Relaxed crystal structures

Ba3MgO4 (P-6m2), relaxed in r2SCAN:
{"group": "P-6m2", "cell": {"a": 7.132, "c": 3.484}, "sites": [["Ba", "3j", 0.499, 0.501, 0], ["Mg", "1b", 0, 0, 0.5], ["O", "1d", "1/3", "2/3", 0.5], ["O", "3k", 0.8419, 0.1581, 0.5]]}

Ba3MgO4 (P4/nmm), relaxed in r2SCAN:
{"group": "P4/nmm", "origin": 2, "cell": {"a": 3.928, "c": 18.9}, "sites": [["Mg", "2c", 0.25, 0.25, 0.0323], ["O", "2a", 0.75, 0.25, 0], ["O", "2c", 0.25, 0.25, 0.1395], ["Ba", "2c", 0.25, 0.25, 0.2802], ["O", "2c", 0.25, 0.25, 0.4283], ["Ba", "2c", 0.25, 0.25, 0.5732], ["O", "2c", 0.25, 0.25, 0.7221], ["Ba", "2c", 0.25, 0.25, 0.8661]]}

BaMgO2 (P4/nmm), relaxed in r2SCAN:
{"group": "P4/nmm", "origin": 2, "cell": {"a": 3.935, "c": 7.799}, "sites": [["Mg", "2c", 0.25, 0.25, 0.0789], ["O", "2a", 0.75, 0.25, 0], ["O", "2c", 0.25, 0.25, 0.3391], ["Ba", "2c", 0.25, 0.25, 0.6773]]}

Ba3MgO4 (P4/nmm), relaxed in r2SCAN:
{"group": "P4/nmm", "origin": 2, "cell": {"a": 3.979, "c": 93.817}, "sites": [["O", "2a", 0.75, 0.25, 0], ["Mg", "2c", 0.25, 0.25, 0.0005], ["Mg", "4f", 0.75, 0.25, 0.0235], ["O", "2c", 0.25, 0.25, 0.0227], ["O", "2c", 0.25, 0.25, 0.976], ["O", "4f", 0.75, 0.25, 0.0493], ["Mg", "2c", 0.25, 0.25, 0.0541], ["Mg", "2c", 0.25, 0.25, 0.9549], ["O", "2c", 0.25, 0.25, 0.077], ["Ba", "2c", 0.25, 0.25, 0.1052], ["O", "2c", 0.25, 0.25, 0.1347], ["Ba", "2c", 0.25, 0.25, 0.1638], ["O", "2c", 0.25, 0.25, 0.193], ["Ba", "2c", 0.25, 0.25, 0.2222], ["O", "2c", 0.25, 0.25, 0.2515], ["Ba", "2c", 0.25, 0.25, 0.2807], ["O", "2c", 0.25, 0.25, 0.3099], ["Ba", "2c", 0.25, 0.25, 0.3392], ["O", "2c", 0.25, 0.25, 0.3684], ["Ba", "2c", 0.25, 0.25, 0.3977], ["O", "2c", 0.25, 0.25, 0.4269], ["Ba", "2c", 0.25, 0.25, 0.4561], ["O", "2c", 0.25, 0.25, 0.4854], ["Ba", "2c", 0.25, 0.25, 0.5146], ["O", "2c", 0.25, 0.25, 0.5439], ["Ba", "2c", 0.25, 0.25, 0.5731], ["O", "2c", 0.25, 0.25, 0.6023], ["Ba", "2c", 0.25, 0.25, 0.6316], ["O", "2c", 0.25, 0.25, 0.6608], ["Ba", "2c", 0.25, 0.25, 0.6901], ["O", "2c", 0.25, 0.25, 0.7193], ["Ba", "2c", 0.25, 0.25, 0.7485], ["O", "2c", 0.25, 0.25, 0.7778], ["Ba", "2c", 0.25, 0.25, 0.807], ["O", "2c", 0.25, 0.25, 0.8363], ["Ba", "2c", 0.25, 0.25, 0.8654], ["O", "2c", 0.25, 0.25, 0.895], ["Ba", "2c", 0.25, 0.25, 0.9234]]}

Ba3MgO4 (Pmmm), relaxed in r2SCAN:
{"group": "Pmmm", "cell": {"a": 4.088, "b": 3.8, "c": 9.568}, "sites": [["Mg", "1a", 0, 0, 0], ["O", "1b", 0.5, 0, 0], ["O", "2q", 0, 0, 0.2148], ["Ba", "2t", 0.5, 0.5, 0.2144], ["Ba", "1c", 0, 0, 0.5], ["O", "1h", 0.5, 0.5, 0.5]]}

Ba3MgO4 (Pmc21), relaxed in r2SCAN:
{"group": "Pmc2_1", "cell": {"a": 8.749, "b": 6.107, "c": 5.9}, "sites": [["Mg", "2a", 0, 0.2001, 0.96], ["O", "2a", 0, 0.0268, 0.6893], ["O", "4c", 0.2063, 0.3334, -0.0115], ["Ba", "4c", 0.2095, 0.2513, 0.4469], ["Ba", "2b", 0.5, 0.2402, -0.0557], ["O", "2b", 0.5, 0.1833, 0.4986]]}

Ba3MgO4 (Cmcm), relaxed in r2SCAN:
{"group": "Cmcm", "cell": {"a": 3.816, "b": 77.066, "c": 4.016}, "sites": [["Mg", "4c", 0, 0.0258, 0.25], ["Mg", "4c", 0, 0.488, 0.25], ["O", "4c", 0, 0.5145, 0.25], ["O", "4c", 0, 0.9769, 0.25], ["O", "4c", 0, 0.0531, 0.25], ["Ba", "4c", 0, 0.4474, 0.25], ["Ba", "4c", 0, 0.0881, 0.25], ["O", "4c", 0, 0.4121, 0.25], ["O", "4c", 0, 0.1243, 0.25], ["Ba", "4c", 0, 0.3759, 0.25], ["Ba", "4c", 0, 0.1601, 0.25], ["O", "4c", 0, 0.34, 0.25], ["O", "4c", 0, 0.1961, 0.25], ["Ba", "4c", 0, 0.3039, 0.25], ["Ba", "4c", 0, 0.232, 0.25], ["O", "4c", 0, 0.268, 0.25]]}

Ba3MgO4 (P4/nmm), relaxed in r2SCAN+rVV10:
{"group": "P4/nmm", "origin": 2, "cell": {"a": 3.913, "c": 18.804}, "sites": [["Mg", "2c", 0.25, 0.25, 0.0324], ["O", "2a", 0.75, 0.25, 0], ["O", "2c", 0.25, 0.25, 0.1398], ["Ba", "2c", 0.25, 0.25, 0.2804], ["O", "2c", 0.25, 0.25, 0.4284], ["Ba", "2c", 0.25, 0.25, 0.5733], ["O", "2c", 0.25, 0.25, 0.7222], ["Ba", "2c", 0.25, 0.25, 0.8662]]}

Ba3MgO4 (P4/nmm), relaxed in r2SCAN:
{"group": "P4/nmm", "origin": 2, "cell": {"a": 3.928, "c": 37.772}, "sites": [["Ba", "2c", 0.25, 0.25, 0.0367], ["Ba", "2c", 0.25, 0.25, 0.2435], ["Ba", "2c", 0.25, 0.25, 0.3901], ["Ba", "2c", 0.25, 0.25, 0.5366], ["Ba", "2c", 0.25, 0.25, 0.6831], ["Ba", "2c", 0.25, 0.25, 0.8297], ["Mg", "2c", 0.25, 0.25, 0.1196], ["Mg", "2c", 0.25, 0.25, 0.913], ["O", "2c", 0.25, 0.25, 0.1731], ["O", "2c", 0.25, 0.25, 0.3174], ["O", "2c", 0.25, 0.25, 0.4636], ["O", "2c", 0.25, 0.25, 0.6102], ["O", "2c", 0.25, 0.25, 0.7575], ["O", "2c", 0.25, 0.25, 0.9667], ["O", "4f", 0.75, 0.25, 0.1033]]}
